Relaxed surfaces of In2SbAs (R3m)

Miller indices refer to the conventional cell with roughly a = 4.5 Å, c = 22.2 Å. A slab's termination, or an adsorbate's site, needn't be the most stable one. Unless it was free, the lattice is the bulk crystal's, which may come from another functional.

A (11-20) slab (6 As, 12 In and 6 Sb atoms), relaxed in r2SCAN+rVV10:
24
Lattice="7.7312 0 0 -2.5698 7.28 0 0 0 25.4832" pbc="T T F"
Sb 5.109 4.433 6.665
As 2.556 0.856 7.109
In -2.329 7.044 7.623
In 2.728 3.397 7.795
In 6.331 3.724 9.129
Sb 6.238 0.941 9.443
In 1.005 7.274 9.399
As 1.087 4.589 9.486
Sb 4.98 4.551 11.482
As 2.397 0.938 11.629
In 7.637 0.059 11.724
In 2.302 3.626 11.686
In 6.352 3.699 13.759
In 1.017 7.266 13.797
As 1.112 4.578 13.854
Sb 6.265 0.911 14.001
As 2.372 0.949 15.998
Sb 4.953 4.581 16.04
In 2.29 3.634 16.084
In 7.616 0.084 16.354
In 1.443 7.037 17.689
In -1.044 3.404 17.86
As 1.271 4.496 18.375
Sb 6.393 0.793 18.818

A (11-20) slab with In2 beyond the crystal's formula (10 As, 22 In and 10 Sb atoms), relaxed in r2SCAN+rVV10:
42
Lattice="7.7203 0 0 -2.5734 14.5807 0 0 0 27.7119" pbc="T T F"
In 3.587 5.125 8.503
Sb 1.212 0.848 8.903
Sb 3.869 8.216 9.003
As 6.366 4.635 9.281
As 1.259 11.846 9.298
In 1.227 3.655 9.501
In 6.303 7.171 9.836
In 1.054 14.402 9.794
In 3.582 10.894 10.036
In 0.258 0.077 11.442
In 2.865 7.247 11.536
Sb 5.358 1.074 11.572
Sb 0.288 8.367 11.632
In 0.174 11.198 11.632
In 5.327 3.905 11.66
As 2.737 4.607 11.659
As 5.331 11.991 11.679
In 4.082 0.048 13.856
Sb 1.439 0.992 13.856
In 1.467 3.826 13.856
As 6.644 4.666 13.856
In -1.05 7.299 13.856
Sb 4.063 8.329 13.856
In 4.025 11.18 13.856
As 1.453 11.977 13.856
As 5.331 11.991 16.033
Sb 5.358 1.074 16.14
In 5.327 3.905 16.052
As 2.737 4.607 16.053
Sb 0.288 8.367 16.08
In 0.174 11.198 16.08
In 2.865 7.247 16.176
In 0.258 0.077 16.27
In 3.582 10.894 17.676
In 6.303 7.171 17.876
In 1.054 14.402 17.918
In 1.227 3.655 18.211
As 6.366 4.635 18.431
As 1.259 11.846 18.414
Sb 3.869 8.216 18.708
Sb 1.212 0.848 18.809
In 3.587 5.125 19.209

A (11-20) slab with In2 beyond the crystal's formula (6 As, 14 In and 6 Sb atoms), relaxed in r2SCAN+rVV10:
26
Lattice="7.7312 0 0 -2.5698 7.28 0 0 0 29.9405" pbc="T T F"
In 1.792 1.728 8.534
Sb 6.589 0.946 8.879
As 1.299 4.456 9.314
In 1.332 7.211 9.506
In -1.086 3.546 9.845
In -0.004 0.295 11.431
As 2.523 1.078 11.692
In 2.315 3.751 11.689
Sb 4.962 4.78 11.66
Sb 6.299 1.098 13.729
In 3.636 0.15 13.911
In -1.341 3.886 13.936
As 1.148 4.755 13.863
In -0.056 0.246 16.005
In 2.351 3.79 16.029
As 2.433 1.115 16.077
Sb 5.014 4.738 16.212
As 1.238 4.718 18.249
In 3.6 0.111 18.252
Sb 6.247 1.14 18.28
In -1.288 3.935 18.51
In -2.371 7.186 20.095
In 2.617 3.571 20.434
As 2.583 0.816 20.627
Sb 5.304 4.586 21.062
In 0.507 5.368 21.407

A (11-29) slab (7 As, 14 In and 7 Sb atoms), relaxed in r2SCAN+rVV10 with the first 10 atoms held:
28
Lattice="7.7203 0 0 -1.2867 9.892 0 0 0 25.5731" pbc="T T F"
In 5.147 7.734 11.154
As 2.573 1.29 11.292
In 0 1.88 11.833
Sb 3.86 5.465 12.098
In 1.287 6.228 12.797
As 5.147 9.676 12.935
In 3.86 0.373 13.476
Sb 0 3.959 13.74
In 5.147 4.721 14.439
As 1.287 8.169 14.577
Sb 1.73 1.189 7.179
As 2.407 3.684 7.891
In 6.972 0.672 8.362
Sb 4.065 8.307 8.581
In 0.366 4.628 9.204
In 1.584 9.462 9.279
As 6.292 2.798 9.759
In 3.708 3.39 10.194
Sb 0.116 7.173 10.385
In 6.446 8.996 15.173
Sb 3.883 2.392 15.445
As 5.151 6.804 16.142
In 1.292 3.14 16.185
In 2.515 6.787 16.411
In 5.878 2.373 17.381
Sb 0.372 0.728 17.467
In 6.582 5.137 17.618
As 1.448 5.115 18.038

A (1 2 -3 11) slab (9 As, 18 In and 9 Sb atoms), relaxed in r2SCAN+rVV10 with the first 12 atoms held:
36
Lattice="9.9753 0 0 -4.9961 10.6902 0 0 0 24.4337" pbc="T T F"
Sb 2.913 7.936 10.699
In 4.997 9.753 10.919
As 5.927 4.673 11.301
In -2.136 6.57 11.382
Sb 8.905 1.428 11.875
In 1.014 3.245 12.095
As -3.053 8.856 12.477
In 3.856 0.063 12.559
Sb -0.074 5.61 13.051
In 2.009 7.427 13.271
As 2.939 2.348 13.654
In 4.852 4.245 13.735
Sb 5.56 5.22 7.041
As 7.404 3.357 7.592
In -3.363 7.666 7.85
Sb -4.526 10.178 8.051
In -0.513 4.621 8.505
In 2.564 1.068 8.869
As -1.057 7.154 8.946
Sb 1.972 3.755 9.429
In 4.179 5.596 9.55
In 0.62 9.004 9.647
As 4.856 0.736 10.088
In 6.963 2.561 10.13
Sb 0.93 9.853 14.2
In 7.95 1.121 14.578
As 4.037 6.579 14.704
In 5.954 8.568 15.004
In 1.29 2.072 15.717
In -1.291 5.044 15.696
Sb 6.552 3.225 15.752
As 4.802 10.678 16.097
In 0.093 8.225 16.347
In 2.062 6.158 16.421
Sb -2.423 7.364 16.999
As 0.751 4.086 17.232

A (2 1 -3 10) slab (9 As, 18 In and 9 Sb atoms), relaxed in r2SCAN+rVV10 with the first 16 atoms held:
36
Lattice="8.9241 0 0 -2.2263 11.5808 0 0 0 25.1467" pbc="T T F"
As -0.073 7.706 10.446
Sb 4.369 7.702 10.459
In 6.699 3.003 10.694
In 2.065 2.97 10.811
As 2.153 0.414 11.66
Sb 6.596 0.41 11.673
In 6.699 7.292 11.908
In 2.065 7.259 12.025
As 2.153 4.703 12.873
Sb 6.596 4.699 12.887
In 0.001 0 13.122
In 2.065 11.548 13.239
As 2.153 8.992 14.087
Sb 6.596 8.988 14.1
In 0.001 4.289 14.336
In 4.291 4.256 14.452
In -0.258 6.336 7.907
Sb 4.321 0.021 8.034
As 6.699 10.422 8.008
In 0.022 1.281 8.416
In 5.635 5.639 8.625
Sb 4.328 2.847 9.009
As -0.034 3.649 9.289
In 4.34 10.349 9.384
In 0.012 10.28 9.619
As 4.32 1.723 15.272
Sb -0.048 1.624 15.49
In 4.245 8.494 15.615
In 0.043 8.552 15.636
In 6.406 0.56 16.36
In 2.335 0.567 16.538
As 4.626 5.942 16.533
Sb -0.505 5.891 16.692
In 2.156 5.87 16.851
As 3.653 10.044 17.773
Sb 0.982 9.986 18.018
